Relaxed structures from a DFT study of Cu at the coincidence interface of Ru(0001) with Ti-terminated TiN(111)

They can include metastable forms and reference structures, such as a clean host or a free molecule. Learned potentials proposed many of the starting structures, and made any amorphous part.

A periodic cell (CuN39Ru95Ti52), relaxed in r2SCAN with the first 42 atoms held:
187
Lattice="10.8172 0 0 -5.4086 9.368 0 5.4086 -3.1227 22.3658" pbc="T T T"
N 11.245 -1.65 18.346
N 12.058 1.209 18.323
N 4.123 1.935 18.346
N 9.988 3.342 18.346
N 8.332 -2.351 18.398
N 14.12 -0.964 18.357
N 6.186 -0.238 18.398
N 9.146 0.509 18.357
N 7.038 2.648 18.37
N 2.091 4.081 18.357
N 4.997 4.837 18.37
N 7.913 5.509 18.37
N 0.021 6.216 18.398
Ti 4.906 -1.505 19.528
Ti 7.875 -0.608 19.528
Ti 10.822 0.037 19.503
Ti 2.873 0.724 19.503
Ti 5.772 1.468 19.542
Ti 11.661 2.865 19.503
Ti 6.649 4.332 19.535
Ti 9.567 5.004 19.542
Ti 1.758 5.74 19.528
Ti 4.608 6.523 19.542
Ti 12.869 -2.195 19.551
Ti 8.705 2.208 19.551
Ti 3.782 3.613 19.551
Ru 5.323 3.512 21.736
Ru 8.022 3.593 21.736
Ru 6.603 5.89 21.736
Ru 10.685 -1.152 21.754
Ru 13.416 -1.059 21.762
Ru 3.972 1.2 21.754
Ru 6.758 1.179 21.762
Ru 9.415 1.167 21.762
Ru 12.058 1.209 21.77
Ru 2.526 3.518 21.762
Ru 10.7 3.578 21.754
Ru 3.865 5.813 21.762
Ru 9.325 6.002 21.762
Ru 8.022 -1.197 21.864
Ru 5.342 -1.083 21.864
Ru 1.175 5.907 21.864
Ru 5.279 0.398 1.534
Ru 7.976 0.427 1.531
Ru 6.64 2.757 1.524
Ru 9.358 2.772 1.549
Ru -0.082 5.098 1.533
Ru 2.613 5.122 1.533
Ru 5.299 5.117 1.524
Ru 8.011 5.096 1.524
Ru -1.457 7.419 1.532
Ru 1.24 7.446 1.505
Ru 6.638 7.445 1.548
Ru 3.936 7.473 1.531
Ru 2.59 0.392 1.584
Ru 10.685 0.436 1.596
Ru 1.267 2.772 1.585
Ru 3.953 2.754 1.552
Ru 6.643 -0.375 3.648
Ru -1.458 4.325 3.648
Ru 3.952 4.319 3.65
Ru 6.649 4.314 3.647
Ru -2.815 6.648 3.646
Ru -0.103 6.655 3.648
Ru 2.59 6.663 3.646
Ru 1.234 -0.379 3.67
Ru 3.955 -0.389 3.655
Ru 9.332 -0.366 3.65
Ru -0.113 1.988 3.673
Ru 2.608 1.97 3.677
Ru 5.304 1.963 3.65
Ru 7.994 1.977 3.655
Ru 1.255 4.332 3.656
Ru 5.287 6.656 3.655
Ru 2.602 0.395 5.788
Ru 5.305 0.401 5.825
Ru 7.994 0.414 5.814
Ru 10.694 0.41 5.791
Ru 3.963 2.74 5.82
Ru 1.251 2.754 5.793
Ru 6.658 2.75 5.825
Ru 9.346 2.766 5.807
Ru -0.11 5.092 5.828
Ru 2.602 5.087 5.824
Ru 5.3 5.083 5.823
Ru 7.996 5.09 5.823
Ru -1.468 7.421 5.824
Ru 1.242 7.431 5.825
Ru 3.936 7.425 5.808
Ru 6.64 7.412 5.803
Ru 12.033 -0.393 7.845
Ru 3.946 -0.393 7.921
Ru 6.665 -0.378 7.946
Ru 9.355 -0.379 7.882
Ru 2.611 1.932 7.9
Ru 5.324 1.953 7.938
Ru 8.029 1.975 7.949
Ru 10.706 1.976 7.873
Ru 1.252 4.289 7.921
Ru 3.953 4.272 7.934
Ru 9.346 4.321 7.939
Ru -0.117 6.647 7.942
Ru 2.591 6.629 7.943
Ru 5.274 6.628 7.943
Ru 7.972 6.65 7.933
Ru 6.651 4.302 7.96
Cu 10.687 0.444 9.91
Ru 2.54 0.317 9.979
Ru 1.293 2.702 9.995
Ru 5.305 0.322 10.071
Ru 8.038 0.408 10.088
Ru 3.977 2.63 10.079
Ru 6.701 2.746 10.101
Ru 9.441 2.81 10.084
Ru 2.59 5.035 10.075
Ru 5.274 5.03 10.094
Ru -0.042 5.11 10.072
Ru 7.974 5.125 10.094
Ru -1.473 7.417 10.072
Ru 1.231 7.415 10.064
Ru 3.881 7.46 10.065
Ru 6.533 7.462 10.066
Ti 5.013 -1.41 12.334
Ti 7.888 -0.728 12.323
Ti 10.829 -0.054 12.29
Ti 2.972 0.825 12.293
Ti 5.834 1.498 12.283
Ti 8.673 2.164 12.294
Ti 0.734 2.962 12.315
Ti 3.734 3.669 12.293
Ti 6.645 4.346 12.301
Ti 9.514 5.07 12.284
Ti 1.644 5.814 12.328
Ti 4.597 6.472 12.271
Ti 7.525 7.22 12.277
N 12.502 -0.447 13.426
N 10.375 1.671 13.418
N 2.46 2.465 13.443
N 9.576 -1.191 13.456
N 4.579 0.272 13.476
N 7.457 0.957 13.49
N 5.385 3.164 13.465
N 8.299 3.843 13.467
N 0.388 4.607 13.485
N 3.315 5.336 13.485
N 6.262 6.03 13.458
N -1.646 6.745 13.486
N 1.239 7.467 13.511
Ti 12.052 1.223 14.634
Ti 11.236 -1.66 14.661
Ti 3.315 -0.937 14.658
Ti 6.221 -0.226 14.684
Ti 9.145 0.499 14.659
Ti 4.147 1.951 14.671
Ti 7.044 2.652 14.679
Ti 9.968 3.372 14.67
Ti 2.071 4.113 14.671
Ti 4.983 4.842 14.677
Ti 7.913 5.539 14.674
Ti -0.002 6.259 14.682
Ti 2.914 7.002 14.677
N 12.899 -2.149 15.909
N 4.981 -1.428 15.934
N 7.894 -0.703 15.932
N 10.813 0.016 15.892
N 2.9 0.74 15.897
N 5.804 1.46 15.924
N 8.72 2.169 15.909
N 11.638 2.897 15.899
N 3.735 3.631 15.911
N 6.649 4.34 15.916
N 9.563 5.049 15.923
N 1.661 5.787 15.934
N 4.579 6.51 15.92
Ti 6.65 -1.911 17.199
Ti 9.563 -1.184 17.164
Ti 12.485 -0.467 17.151
Ti 4.563 0.25 17.167
Ti 7.471 0.973 17.16
Ti 10.391 1.683 17.152
Ti 2.481 2.421 17.152
Ti 5.384 3.143 17.158
Ti 8.314 3.836 17.155
Ti 0.41 4.571 17.168
Ti 3.329 5.306 17.162
Ti 6.249 6.027 17.155
Ti 9.15 6.727 17.163

A periodic cell (CuN39Ru95Ti52), relaxed in r2SCAN with the first 42 atoms held:
187
Lattice="10.8172 0 0 -5.4086 9.368 0 5.4086 -3.1227 22.3658" pbc="T T T"
N 11.245 -1.65 18.346
N 12.058 1.209 18.323
N 4.123 1.935 18.346
N 9.988 3.342 18.346
N 8.332 -2.351 18.398
N 14.12 -0.964 18.357
N 6.186 -0.238 18.398
N 9.146 0.509 18.357
N 7.038 2.648 18.37
N 2.091 4.081 18.357
N 4.997 4.837 18.37
N 7.913 5.509 18.37
N 0.021 6.216 18.398
Ti 4.906 -1.505 19.528
Ti 7.875 -0.608 19.528
Ti 10.822 0.037 19.503
Ti 2.873 0.724 19.503
Ti 5.772 1.468 19.542
Ti 11.661 2.865 19.503
Ti 6.649 4.332 19.535
Ti 9.567 5.004 19.542
Ti 1.758 5.74 19.528
Ti 4.608 6.523 19.542
Ti 12.869 -2.195 19.551
Ti 8.705 2.208 19.551
Ti 3.782 3.613 19.551
Ru 5.323 3.512 21.736
Ru 8.022 3.593 21.736
Ru 6.603 5.89 21.736
Ru 10.685 -1.152 21.754
Ru 13.416 -1.059 21.762
Ru 3.972 1.2 21.754
Ru 6.758 1.179 21.762
Ru 9.415 1.167 21.762
Ru 12.058 1.209 21.77
Ru 2.526 3.518 21.762
Ru 10.7 3.578 21.754
Ru 3.865 5.813 21.762
Ru 9.325 6.002 21.762
Ru 8.022 -1.197 21.864
Ru 5.342 -1.083 21.864
Ru 1.175 5.907 21.864
Ru 5.279 0.406 1.536
Ru 7.974 0.436 1.531
Ru 6.639 2.765 1.523
Ru -0.083 5.107 1.533
Ru 2.613 5.133 1.53
Ru 5.298 5.124 1.521
Ru 8.01 5.106 1.523
Ru -1.458 7.428 1.533
Ru 1.24 7.455 1.503
Ru 3.935 7.481 1.546
Ru 6.637 7.453 1.55
Ru 2.588 0.4 1.587
Ru 10.683 0.445 1.585
Ru 1.266 2.782 1.587
Ru 3.952 2.763 1.552
Ru 9.357 2.783 1.551
Ru 7.993 1.994 3.644
Ru -1.458 4.343 3.647
Ru 6.649 4.33 3.644
Ru -2.817 6.668 3.647
Ru -0.105 6.673 3.649
Ru 2.589 6.682 3.645
Ru 5.287 6.673 3.646
Ru 1.23 -0.36 3.679
Ru 3.952 -0.373 3.658
Ru 6.642 -0.358 3.659
Ru 9.33 -0.347 3.653
Ru -0.115 2.004 3.673
Ru 2.605 1.986 3.676
Ru 5.302 1.979 3.65
Ru 1.254 4.347 3.655
Ru 3.951 4.335 3.653
Ru 2.59 0.414 5.798
Ru 5.305 0.424 5.828
Ru 7.994 0.443 5.816
Ru 10.692 0.435 5.792
Ru 1.246 2.782 5.798
Ru 3.965 2.773 5.817
Ru 6.654 2.779 5.82
Ru 9.343 2.793 5.816
Ru -0.112 5.124 5.825
Ru 2.602 5.116 5.816
Ru 5.299 5.106 5.814
Ru 7.991 5.118 5.823
Ru -1.472 7.446 5.823
Ru 6.635 7.442 5.809
Ru 1.24 7.456 5.819
Ru 3.936 7.455 5.82
Ru 3.937 -0.36 7.916
Ru 12.021 -0.363 7.894
Ru 9.338 -0.347 7.908
Ru 2.611 1.971 7.879
Ru 5.32 1.983 7.934
Ru 8.016 2.014 7.93
Ru 10.706 2.019 7.883
Ru 1.251 4.339 7.914
Ru 3.953 4.311 7.946
Ru 9.345 4.364 7.935
Ru -0.122 6.684 7.945
Ru 2.599 6.668 7.927
Ru 5.261 6.652 7.91
Ru 7.967 6.682 7.933
Ru 6.662 -0.35 7.961
Ru 6.646 4.333 7.96
Ru 2.539 0.382 9.973
Ru 10.672 0.512 9.983
Ru 1.303 2.763 9.957
Ru 5.288 0.351 10.078
Ru 8.014 0.475 10.085
Ru 3.966 2.654 10.072
Ru 6.698 2.776 10.096
Ru 9.427 2.861 10.075
Ru -0.04 5.149 10.074
Ru 2.591 5.075 10.094
Ru 5.268 5.076 10.113
Ru 7.965 5.157 10.094
Ru 1.237 7.447 10.08
Ru -1.492 7.465 10.071
Cu 3.884 7.51 10.064
Ru 6.519 7.481 10.07
Ti 5.016 -1.431 12.331
Ti 7.869 -0.73 12.3
Ti 10.848 -0.084 12.303
Ti 2.987 0.799 12.309
Ti 5.841 1.487 12.285
Ti 8.698 2.143 12.292
Ti 0.728 2.928 12.302
Ti 3.731 3.658 12.291
Ti 6.648 4.326 12.294
Ti 9.515 5.05 12.285
Ti 1.63 5.795 12.337
Ti 4.608 6.427 12.284
Ti 7.527 7.199 12.279
N 9.559 -1.212 13.433
N 12.524 -0.467 13.435
N 10.379 1.649 13.437
N 2.462 2.447 13.437
N 4.589 0.257 13.479
N 7.463 0.944 13.485
N 5.387 3.149 13.465
N 8.301 3.826 13.464
N 0.387 4.581 13.482
N 3.312 5.32 13.485
N 6.253 6.012 13.455
N -1.644 6.727 13.487
N 1.239 7.456 13.511
Ti 12.058 1.209 14.637
Ti 11.232 -1.675 14.66
Ti 3.325 -0.954 14.665
Ti 6.224 -0.236 14.682
Ti 9.146 0.474 14.652
Ti 4.149 1.939 14.674
Ti 7.05 2.641 14.679
Ti 9.971 3.36 14.674
Ti 2.073 4.099 14.666
Ti 4.983 4.827 14.679
Ti 7.907 5.525 14.674
Ti -0.002 6.243 14.684
Ti 2.91 6.988 14.672
N 12.899 -2.158 15.908
N 4.986 -1.437 15.935
N 7.896 -0.712 15.93
N 10.813 0.005 15.895
N 2.905 0.731 15.898
N 5.807 1.451 15.922
N 8.721 2.159 15.908
N 11.639 2.888 15.898
N 3.734 3.621 15.912
N 6.65 4.33 15.917
N 9.562 5.041 15.922
N 1.662 5.777 15.934
N 4.578 6.502 15.917
Ti 12.484 -0.471 17.149
Ti 10.39 1.677 17.149
Ti 6.65 -1.914 17.197
Ti 9.563 -1.188 17.164
Ti 4.563 0.247 17.169
Ti 7.472 0.97 17.159
Ti 2.481 2.418 17.152
Ti 5.386 3.139 17.157
Ti 8.314 3.833 17.156
Ti 0.413 4.567 17.169
Ti 3.329 5.303 17.161
Ti 6.249 6.023 17.154
Ti 9.151 6.722 17.163

A periodic cell (CuN39Ru95Ti52), relaxed in r2SCAN with the first 42 atoms held:
187
Lattice="10.8172 0 0 -5.4086 9.368 0 5.4086 -3.1227 22.3658" pbc="T T T"
N 11.245 -1.65 18.346
N 12.058 1.209 18.323
N 4.123 1.935 18.346
N 9.988 3.342 18.346
N 8.332 -2.351 18.398
N 14.12 -0.964 18.357
N 6.186 -0.238 18.398
N 9.146 0.509 18.357
N 7.038 2.648 18.37
N 2.091 4.081 18.357
N 4.997 4.837 18.37
N 7.913 5.509 18.37
N 0.021 6.216 18.398
Ti 4.906 -1.505 19.528
Ti 7.875 -0.608 19.528
Ti 10.822 0.037 19.503
Ti 2.873 0.724 19.503
Ti 5.772 1.468 19.542
Ti 11.661 2.865 19.503
Ti 6.649 4.332 19.535
Ti 9.567 5.004 19.542
Ti 1.758 5.74 19.528
Ti 4.608 6.523 19.542
Ti 12.869 -2.195 19.551
Ti 8.705 2.208 19.551
Ti 3.782 3.613 19.551
Ru 5.323 3.512 21.736
Ru 8.022 3.593 21.736
Ru 6.603 5.89 21.736
Ru 10.685 -1.152 21.754
Ru 13.416 -1.059 21.762
Ru 3.972 1.2 21.754
Ru 6.758 1.179 21.762
Ru 9.415 1.167 21.762
Ru 12.058 1.209 21.77
Ru 2.526 3.518 21.762
Ru 10.7 3.578 21.754
Ru 3.865 5.813 21.762
Ru 9.325 6.002 21.762
Ru 8.022 -1.197 21.864
Ru 5.342 -1.083 21.864
Ru 1.175 5.907 21.864
Ru 5.272 0.405 1.532
Ru 7.97 0.436 1.544
Ru 6.632 2.764 1.521
Ru 9.352 2.781 1.549
Ru -0.089 5.107 1.534
Ru 2.607 5.132 1.534
Ru 5.292 5.123 1.523
Ru 8.004 5.105 1.524
Ru -1.465 7.427 1.533
Ru 1.234 7.454 1.503
Ru 3.928 7.481 1.533
Ru 2.583 0.4 1.586
Ru 10.677 0.445 1.585
Ru 1.26 2.78 1.588
Ru 3.947 2.761 1.552
Ru 6.631 7.452 1.552
Ru 6.632 -0.36 3.646
Ru 7.984 1.995 3.644
Ru -1.469 4.342 3.647
Ru 3.941 4.333 3.649
Ru 6.637 4.331 3.645
Ru -2.829 6.665 3.647
Ru -0.116 6.67 3.647
Ru 5.274 6.671 3.649
Ru 1.22 -0.362 3.675
Ru 3.939 -0.374 3.657
Ru 9.321 -0.352 3.652
Ru -0.127 2 3.679
Ru 2.595 1.983 3.677
Ru 5.292 1.977 3.655
Ru 1.243 4.346 3.657
Ru 2.578 6.679 3.656
Ru 2.576 0.413 5.799
Ru 5.282 0.422 5.822
Ru 7.976 0.438 5.82
Ru 10.672 0.431 5.795
Ru 1.23 2.774 5.797
Ru 3.954 2.763 5.817
Ru 6.637 2.776 5.816
Ru 9.33 2.792 5.807
Ru -0.131 5.12 5.82
Ru 2.588 5.114 5.82
Ru 5.284 5.105 5.824
Ru 7.975 5.113 5.824
Ru -1.488 7.444 5.824
Ru 3.922 7.45 5.819
Ru 6.615 7.439 5.821
Ru 1.221 7.453 5.816
Ru 3.91 -0.364 7.921
Ru 6.644 -0.354 7.923
Ru 12.001 -0.365 7.889
Ru 9.306 -0.348 7.902
Ru 2.592 1.97 7.881
Ru 5.308 1.973 7.947
Ru 8.005 2.005 7.922
Ru 10.68 2.014 7.894
Ru 1.232 4.328 7.907
Ru 3.935 4.301 7.93
Ru 9.327 4.358 7.933
Ru -0.146 6.68 7.942
Ru 5.252 6.653 7.939
Ru 7.946 6.68 7.939
Ru 6.627 4.326 7.961
Ru 2.567 6.659 7.957
Ru 2.502 0.378 9.974
Ru 10.618 0.488 9.992
Ru 1.281 2.756 9.963
Ru 5.257 0.341 10.076
Cu 7.963 0.492 10.067
Ru 3.951 2.654 10.072
Ru 6.67 2.778 10.102
Ru 9.428 2.881 10.082
Ru -0.058 5.147 10.06
Ru 2.576 5.062 10.071
Ru 5.256 5.067 10.095
Ru 7.955 5.153 10.096
Ru 1.204 7.448 10.065
Ru -1.522 7.463 10.085
Ru 3.83 7.505 10.106
Ru 6.499 7.486 10.082
Ti 5.023 -1.423 12.332
Ti 7.911 -0.772 12.316
Ti 10.858 -0.099 12.305
Ti 2.997 0.797 12.304
Ti 5.835 1.498 12.27
Ti 8.71 2.154 12.285
Ti 0.738 2.927 12.305
Ti 3.746 3.659 12.295
Ti 6.659 4.339 12.298
Ti 9.527 5.056 12.284
Ti 1.653 5.802 12.323
Ti 4.607 6.457 12.277
Ti 7.535 7.199 12.294
N 12.535 -0.468 13.445
N 10.39 1.648 13.434
N 2.471 2.446 13.436
N 9.573 -1.213 13.474
N 4.599 0.259 13.48
N 7.472 0.942 13.452
N 5.396 3.154 13.463
N 8.313 3.827 13.461
N 0.401 4.587 13.474
N 3.321 5.321 13.486
N 6.271 6.015 13.466
N -1.634 6.729 13.491
N 1.258 7.461 13.503
Ti 12.068 1.21 14.636
Ti 11.244 -1.677 14.673
Ti 3.337 -0.953 14.669
Ti 6.242 -0.228 14.669
Ti 9.15 0.487 14.654
Ti 4.156 1.94 14.672
Ti 7.06 2.634 14.664
Ti 9.978 3.364 14.67
Ti 2.076 4.096 14.665
Ti 4.995 4.829 14.679
Ti 7.923 5.524 14.678
Ti 0.011 6.247 14.678
Ti 2.916 6.983 14.684
N 12.907 -2.158 15.912
N 4.994 -1.435 15.934
N 7.9 -0.709 15.93
N 10.817 0.007 15.896
N 2.91 0.733 15.899
N 5.813 1.453 15.92
N 8.725 2.161 15.905
N 11.645 2.889 15.897
N 3.74 3.622 15.91
N 6.655 4.33 15.915
N 9.572 5.043 15.922
N 1.666 5.776 15.934
N 4.584 6.5 15.923
Ti 10.393 1.678 17.149
Ti 6.651 -1.913 17.197
Ti 9.565 -1.187 17.166
Ti 12.488 -0.47 17.151
Ti 4.566 0.247 17.166
Ti 7.473 0.971 17.16
Ti 2.484 2.419 17.153
Ti 5.388 3.139 17.156
Ti 8.315 3.831 17.153
Ti 0.415 4.569 17.167
Ti 3.332 5.302 17.161
Ti 6.251 6.024 17.159
Ti 9.153 6.721 17.163

A periodic cell (CuN39Ru95Ti52), relaxed in r2SCAN with the first 42 atoms held:
187
Lattice="10.8172 0 0 -5.4086 9.368 0 5.4086 -3.1227 22.3658" pbc="T T T"
N 11.245 -1.65 18.346
N 12.058 1.209 18.323
N 4.123 1.935 18.346
N 9.988 3.342 18.346
N 8.332 -2.351 18.398
N 14.12 -0.964 18.357
N 6.186 -0.238 18.398
N 9.146 0.509 18.357
N 7.038 2.648 18.37
N 2.091 4.081 18.357
N 4.997 4.837 18.37
N 7.913 5.509 18.37
N 0.021 6.216 18.398
Ti 4.906 -1.505 19.528
Ti 7.875 -0.608 19.528
Ti 10.822 0.037 19.503
Ti 2.873 0.724 19.503
Ti 5.772 1.468 19.542
Ti 11.661 2.865 19.503
Ti 6.649 4.332 19.535
Ti 9.567 5.004 19.542
Ti 1.758 5.74 19.528
Ti 4.608 6.523 19.542
Ti 12.869 -2.195 19.551
Ti 8.705 2.208 19.551
Ti 3.782 3.613 19.551
Ru 5.323 3.512 21.736
Ru 8.022 3.593 21.736
Ru 6.603 5.89 21.736
Ru 10.685 -1.152 21.754
Ru 13.416 -1.059 21.762
Ru 3.972 1.2 21.754
Ru 6.758 1.179 21.762
Ru 9.415 1.167 21.762
Ru 12.058 1.209 21.77
Ru 2.526 3.518 21.762
Ru 10.7 3.578 21.754
Ru 3.865 5.813 21.762
Ru 9.325 6.002 21.762
Ru 8.022 -1.197 21.864
Ru 5.342 -1.083 21.864
Ru 1.175 5.907 21.864
Ru 5.277 0.406 1.531
Ru 7.975 0.438 1.531
Ru 6.638 2.767 1.523
Ru -0.083 5.108 1.531
Ru 2.612 5.131 1.531
Ru 5.297 5.125 1.523
Ru 8.008 5.106 1.524
Ru -1.46 7.428 1.531
Ru 1.239 7.455 1.518
Ru 3.933 7.483 1.533
Ru 2.589 0.4 1.587
Ru 10.681 0.445 1.587
Ru 1.265 2.784 1.587
Ru 3.951 2.762 1.551
Ru 9.357 2.783 1.552
Ru 6.636 7.453 1.552
Ru 6.641 -0.357 3.646
Ru 5.3 1.98 3.647
Ru 7.993 1.995 3.646
Ru -1.461 4.342 3.648
Ru 3.949 4.335 3.646
Ru 6.646 4.332 3.645
Ru -2.82 6.668 3.647
Ru -0.107 6.673 3.647
Ru 2.588 6.681 3.645
Ru 5.283 6.674 3.648
Ru 1.229 -0.36 3.676
Ru 3.95 -0.373 3.665
Ru 9.329 -0.347 3.664
Ru -0.118 2.002 3.676
Ru 2.602 1.986 3.675
Ru 1.252 4.35 3.665
Ru 2.594 0.416 5.799
Ru 5.3 0.426 5.819
Ru 7.99 0.443 5.818
Ru 10.685 0.432 5.799
Ru 1.245 2.785 5.797
Ru 3.964 2.769 5.814
Ru 6.65 2.777 5.825
Ru 9.34 2.795 5.813
Ru -0.116 5.124 5.819
Ru 2.602 5.113 5.816
Ru 5.293 5.108 5.825
Ru 7.99 5.117 5.824
Ru -1.476 7.445 5.817
Ru 6.63 7.438 5.813
Ru 1.236 7.457 5.824
Ru 3.932 7.453 5.819
Ru 3.935 -0.367 7.93
Ru 6.658 -0.362 7.935
Ru 12.024 -0.362 7.878
Ru 9.335 -0.34 7.931
Ru 2.609 1.973 7.878
Ru 5.319 1.981 7.933
Ru 8.019 2.017 7.934
Ru 10.704 2.02 7.877
Ru 1.251 4.339 7.928
Ru 3.949 4.301 7.933
Ru 9.343 4.365 7.932
Ru -0.116 6.696 7.935
Ru 2.569 6.667 7.934
Ru 5.267 6.656 7.933
Ru 7.961 6.683 7.935
Ru 6.644 4.333 7.962
Ru 2.524 0.381 9.97
Ru 10.681 0.509 9.971
Ru 1.304 2.749 9.966
Ru 5.291 0.356 10.07
Ru 8.014 0.464 10.093
Ru 3.976 2.644 10.072
Ru 6.691 2.776 10.097
Ru 9.439 2.873 10.073
Ru 2.602 5.078 10.095
Ru 5.268 5.07 10.095
Ru -0.055 5.154 10.069
Ru 7.968 5.156 10.096
Ru -1.513 7.464 10.096
Cu 1.234 7.456 10.115
Ru 3.873 7.49 10.069
Ru 6.51 7.487 10.073
Ti 5.001 -1.424 12.315
Ti 7.904 -0.733 12.315
Ti 10.834 -0.097 12.305
Ti 2.988 0.795 12.304
Ti 5.847 1.484 12.278
Ti 8.697 2.141 12.289
Ti 0.73 2.923 12.305
Ti 3.736 3.656 12.29
Ti 6.653 4.332 12.303
Ti 9.521 5.056 12.279
Ti 1.642 5.779 12.315
Ti 4.59 6.452 12.279
Ti 7.526 7.197 12.289
N 12.521 -0.468 13.436
N 10.38 1.647 13.436
N 2.465 2.443 13.435
N 9.565 -1.214 13.475
N 4.589 0.258 13.476
N 7.47 0.944 13.488
N 5.388 3.151 13.465
N 8.304 3.826 13.465
N 0.392 4.579 13.475
N 3.31 5.316 13.488
N 6.261 6.014 13.464
N -1.643 6.732 13.488
N 1.243 7.454 13.476
Ti 12.06 1.208 14.634
Ti 11.239 -1.677 14.672
Ti 3.326 -0.953 14.669
Ti 6.226 -0.243 14.669
Ti 9.148 0.484 14.668
Ti 4.151 1.94 14.672
Ti 7.051 2.639 14.679
Ti 9.97 3.361 14.672
Ti 2.071 4.093 14.668
Ti 4.985 4.83 14.68
Ti 7.915 5.523 14.678
Ti 0.008 6.249 14.669
Ti 2.903 6.986 14.67
N 12.902 -2.159 15.911
N 4.988 -1.438 15.932
N 7.893 -0.713 15.931
N 10.815 0.006 15.898
N 2.906 0.732 15.898
N 5.808 1.449 15.919
N 8.722 2.162 15.91
N 11.639 2.887 15.897
N 3.736 3.621 15.91
N 6.65 4.331 15.915
N 9.567 5.042 15.92
N 1.661 5.776 15.931
N 4.577 6.502 15.92
Ti 6.65 -1.914 17.195
Ti 9.563 -1.19 17.166
Ti 12.484 -0.47 17.151
Ti 4.565 0.247 17.166
Ti 7.471 0.969 17.16
Ti 10.391 1.679 17.151
Ti 2.482 2.418 17.151
Ti 5.385 3.14 17.158
Ti 8.314 3.831 17.157
Ti 0.412 4.569 17.167
Ti 3.329 5.302 17.16
Ti 6.251 6.022 17.157
Ti 9.151 6.722 17.16
